Relaxed structures from a DFT study of Al3Sc (Pm-3m); L12 structure, in shear on (111) along [11-2]

They can include metastable forms, forms that only their symmetry keeps from distorting, and reference structures, such as a clean host or a free molecule. Many lattices were held, and may come from another functional.

The crystal (Al3Sc), relaxed in r2SCAN with its shear strain held at 1.4% and its other strains free:
{"group": "C2/m", "cell": {"a": 5.813, "b": 5.775, "c": 4.055, "beta": 90.23}, "sites": [["Al", "2b", 0, 0.5, 0], ["Al", "4f", 0.25, 0.25, 0.5], ["Sc", "2a", 0, 0, 0]]}

The crystal (Al3Sc), relaxed in r2SCAN with its shear strain held at 3.5% and its other strains free:
{"group": "C2/m", "cell": {"a": 5.874, "b": 5.775, "c": 4.016, "beta": 90.54}, "sites": [["Al", "2b", 0, 0.5, 0], ["Al", "4f", 0.25, 0.25, 0.5], ["Sc", "2a", 0, 0, 0]]}

The crystal (Al3Sc), relaxed in r2SCAN with its shear strain held at 7% and its other strains free:
{"group": "C2/m", "cell": {"a": 5.984, "b": 5.775, "c": 3.951, "beta": 90.88}, "sites": [["Al", "2b", 0, 0.5, 0], ["Al", "4f", 0.25, 0.25, 0.5], ["Sc", "2a", 0, 0, 0]]}

The crystal (Al3Sc), relaxed in r2SCAN with its shear strain held at 10.5% and its other strains free:
{"group": "C2/m", "cell": {"a": 6.108, "b": 5.764, "c": 3.893, "beta": 90.98}, "sites": [["Al", "2b", 0, 0.5, 0], ["Al", "4f", 0.25, 0.25, 0.5], ["Sc", "2a", 0, 0, 0]]}

The crystal (Al3Sc), relaxed in r2SCAN with its shear strain held at 14% and its other strains free:
{"group": "C2/m", "cell": {"a": 6.25, "b": 5.741, "c": 3.844, "beta": 90.88}, "sites": [["Al", "2b", 0, 0.5, 0], ["Al", "4f", 0.25, 0.25, 0.5], ["Sc", "2a", 0, 0, 0]]}

The crystal (Al3Sc), relaxed in r2SCAN with its shear strain held at 17.5% and its other strains free:
{"group": "C2/m", "cell": {"a": 6.388, "b": 5.725, "c": 3.794, "beta": 90.79}, "sites": [["Al", "2b", 0, 0.5, 0], ["Al", "4f", 0.25, 0.25, 0.5], ["Sc", "2a", 0, 0, 0]]}

The crystal (Al3Sc), relaxed in r2SCAN with its shear strain held at 24.5% and its other strains free:
{"group": "C2/m", "cell": {"a": 6.652, "b": 5.717, "c": 3.686, "beta": 90.44}, "sites": [["Al", "2b", 0, 0.5, 0], ["Al", "4f", 0.25, 0.25, 0.5], ["Sc", "2a", 0, 0, 0]]}

The crystal (Al3Sc), relaxed in r2SCAN with its shear strain held at 22.75% and its other strains free:
{"group": "C2/m", "cell": {"a": 6.591, "b": 5.712, "c": 3.716, "beta": 90.55}, "sites": [["Al", "2b", 0, 0.5, 0], ["Al", "4f", 0.25, 0.25, 0.5], ["Sc", "2a", 0, 0, 0]]}

The crystal (Al3Sc), relaxed in r2SCAN with its shear strain held at 21% and its other strains free:
{"group": "C2/m", "cell": {"a": 6.525, "b": 5.715, "c": 3.743, "beta": 90.64}, "sites": [["Al", "2b", 0, 0.5, 0], ["Al", "4f", 0.25, 0.25, 0.5], ["Sc", "2a", 0, 0, 0]]}

The crystal (Al3Sc), relaxed in PBEsol with its shear strain held at 1.4% and its other strains free:
{"group": "C2/m", "cell": {"a": 5.799, "b": 5.761, "c": 4.046, "beta": 90.24}, "sites": [["Al", "2b", 0, 0.5, 0], ["Al", "4f", 0.25, 0.25, 0.5], ["Sc", "2a", 0, 0, 0]]}

The crystal (Al3Sc), relaxed in PBEsol with its shear strain held at 3.5% and its other strains free:
{"group": "C2/m", "cell": {"a": 5.86, "b": 5.761, "c": 4.006, "beta": 90.55}, "sites": [["Al", "2b", 0, 0.5, 0], ["Al", "4f", 0.25, 0.25, 0.5], ["Sc", "2a", 0, 0, 0]]}

The crystal (Al3Sc), relaxed in PBEsol with its shear strain held at 7% and its other strains free:
{"group": "C2/m", "cell": {"a": 5.97, "b": 5.76, "c": 3.943, "beta": 90.88}, "sites": [["Al", "2b", 0, 0.5, 0], ["Al", "4f", 0.25, 0.25, 0.5], ["Sc", "2a", 0, 0, 0]]}

The crystal (Al3Sc), relaxed in PBEsol with its shear strain held at 10.5% and its other strains free:
{"group": "C2/m", "cell": {"a": 6.095, "b": 5.749, "c": 3.885, "beta": 90.98}, "sites": [["Al", "2b", 0, 0.5, 0], ["Al", "4f", 0.25, 0.25, 0.5], ["Sc", "2a", 0, 0, 0]]}

The crystal (Al3Sc), relaxed in PBEsol with its shear strain held at 14% and its other strains free:
{"group": "C2/m", "cell": {"a": 6.237, "b": 5.727, "c": 3.836, "beta": 90.89}, "sites": [["Al", "2b", 0, 0.5, 0], ["Al", "4f", 0.25, 0.25, 0.5], ["Sc", "2a", 0, 0, 0]]}

The crystal (Al3Sc), relaxed in PBEsol with its shear strain held at 12.25% and its other strains free:
{"group": "C2/m", "cell": {"a": 6.165, "b": 5.739, "c": 3.86, "beta": 90.95}, "sites": [["Al", "2b", 0, 0.5, 0], ["Al", "4f", 0.25, 0.25, 0.5], ["Sc", "2a", 0, 0, 0]]}

The crystal (Al3Sc), relaxed in PBEsol with its shear strain held at 17.5% and its other strains free:
{"group": "C2/m", "cell": {"a": 6.377, "b": 5.71, "c": 3.787, "beta": 90.78}, "sites": [["Al", "2b", 0, 0.5, 0], ["Al", "4f", 0.25, 0.25, 0.5], ["Sc", "2a", 0, 0, 0]]}

The crystal (Al3Sc), relaxed in PBEsol with its shear strain held at 13.13% and its other strains free:
{"group": "C2/m", "cell": {"a": 6.201, "b": 5.733, "c": 3.848, "beta": 90.92}, "sites": [["Al", "2b", 0, 0.5, 0], ["Al", "4f", 0.25, 0.25, 0.5], ["Sc", "2a", 0, 0, 0]]}

The crystal (Al3Sc), relaxed in PBEsol with its shear strain held at 21% and its other strains free:
{"group": "C2/m", "cell": {"a": 6.513, "b": 5.701, "c": 3.737, "beta": 90.63}, "sites": [["Al", "2b", 0, 0.5, 0], ["Al", "4f", 0.25, 0.25, 0.5], ["Sc", "2a", 0, 0, 0]]}

The crystal (Al3Sc), relaxed in PBEsol with its shear strain held at 24.5% and its other strains free:
{"group": "C2/m", "cell": {"a": 6.641, "b": 5.704, "c": 3.68, "beta": 90.43}, "sites": [["Al", "2b", 0, 0.5, 0], ["Al", "4f", 0.25, 0.25, 0.5], ["Sc", "2a", 0, 0, 0]]}

The crystal (Al3Sc), relaxed in PBEsol with its shear strain held at 22.75% and its other strains free:
{"group": "C2/m", "cell": {"a": 6.58, "b": 5.699, "c": 3.71, "beta": 90.55}, "sites": [["Al", "2b", 0, 0.5, 0], ["Al", "4f", 0.25, 0.25, 0.5], ["Sc", "2a", 0, 0, 0]]}

The crystal (Al3Sc), relaxed in PBEsol with its shear strain held at 19.86% and its other strains free:
{"group": "C2/m", "cell": {"a": 6.469, "b": 5.704, "c": 3.753, "beta": 90.68}, "sites": [["Al", "2b", 0, 0.5, 0], ["Al", "4f", 0.25, 0.25, 0.5], ["Sc", "2a", 0, 0, 0]]}

The crystal (Al3Sc), relaxed in RPBE with its shear strain held at 1.4% and its other strains free:
{"group": "C2/m", "cell": {"a": 5.888, "b": 5.849, "c": 4.109, "beta": 90.25}, "sites": [["Al", "2b", 0, 0.5, 0], ["Al", "4f", 0.25, 0.25, 0.5], ["Sc", "2a", 0, 0, 0]]}

The crystal (Al3Sc), relaxed in RPBE with its shear strain held at 3.5% and its other strains free:
{"group": "C2/m", "cell": {"a": 5.951, "b": 5.849, "c": 4.069, "beta": 90.57}, "sites": [["Al", "2b", 0, 0.5, 0], ["Al", "4f", 0.25, 0.25, 0.5], ["Sc", "2a", 0, 0, 0]]}

The crystal (Al3Sc), relaxed in RPBE with its shear strain held at 7% and its other strains free:
{"group": "C2/m", "cell": {"a": 6.065, "b": 5.845, "c": 4.006, "beta": 90.92}, "sites": [["Al", "2b", 0, 0.5, 0], ["Al", "4f", 0.25, 0.25, 0.5], ["Sc", "2a", 0, 0, 0]]}

The crystal (Al3Sc), relaxed in RPBE with its shear strain held at 10.5% and its other strains free:
{"group": "C2/m", "cell": {"a": 6.198, "b": 5.827, "c": 3.951, "beta": 90.99}, "sites": [["Al", "2b", 0, 0.5, 0], ["Al", "4f", 0.25, 0.25, 0.5], ["Sc", "2a", 0, 0, 0]]}

The crystal (Al3Sc), relaxed in RPBE with its shear strain held at 14% and its other strains free:
{"group": "C2/m", "cell": {"a": 6.346, "b": 5.8, "c": 3.904, "beta": 90.88}, "sites": [["Al", "2b", 0, 0.5, 0], ["Al", "4f", 0.25, 0.25, 0.5], ["Sc", "2a", 0, 0, 0]]}

The crystal (Al3Sc), relaxed in RPBE with its shear strain held at 17.5% and its other strains free:
{"group": "C2/m", "cell": {"a": 6.486, "b": 5.785, "c": 3.854, "beta": 90.8}, "sites": [["Al", "2b", 0, 0.5, 0], ["Al", "4f", 0.25, 0.25, 0.5], ["Sc", "2a", 0, 0, 0]]}

The crystal (Al3Sc), relaxed in RPBE with its shear strain held at 12.25% and its other strains free:
{"group": "C2/m", "cell": {"a": 6.272, "b": 5.814, "c": 3.927, "beta": 90.93}, "sites": [["Al", "2b", 0, 0.5, 0], ["Al", "4f", 0.25, 0.25, 0.5], ["Sc", "2a", 0, 0, 0]]}

The crystal (Al3Sc), relaxed in RPBE with its shear strain held at 24.5% and its other strains free:
{"group": "C2/m", "cell": {"a": 6.758, "b": 5.775, "c": 3.747, "beta": 90.46}, "sites": [["Al", "2b", 0, 0.5, 0], ["Al", "4f", 0.25, 0.25, 0.5], ["Sc", "2a", 0, 0, 0]]}

The crystal (Al3Sc), relaxed in RPBE with its shear strain held at 22.75% and its other strains free:
{"group": "C2/m", "cell": {"a": 6.694, "b": 5.771, "c": 3.777, "beta": 90.57}, "sites": [["Al", "2b", 0, 0.5, 0], ["Al", "4f", 0.25, 0.25, 0.5], ["Sc", "2a", 0, 0, 0]]}

The crystal (Al3Sc), relaxed in RPBE with its shear strain held at 21% and its other strains free:
{"group": "C2/m", "cell": {"a": 6.625, "b": 5.774, "c": 3.803, "beta": 90.66}, "sites": [["Al", "2b", 0, 0.5, 0], ["Al", "4f", 0.25, 0.25, 0.5], ["Sc", "2a", 0, 0, 0]]}
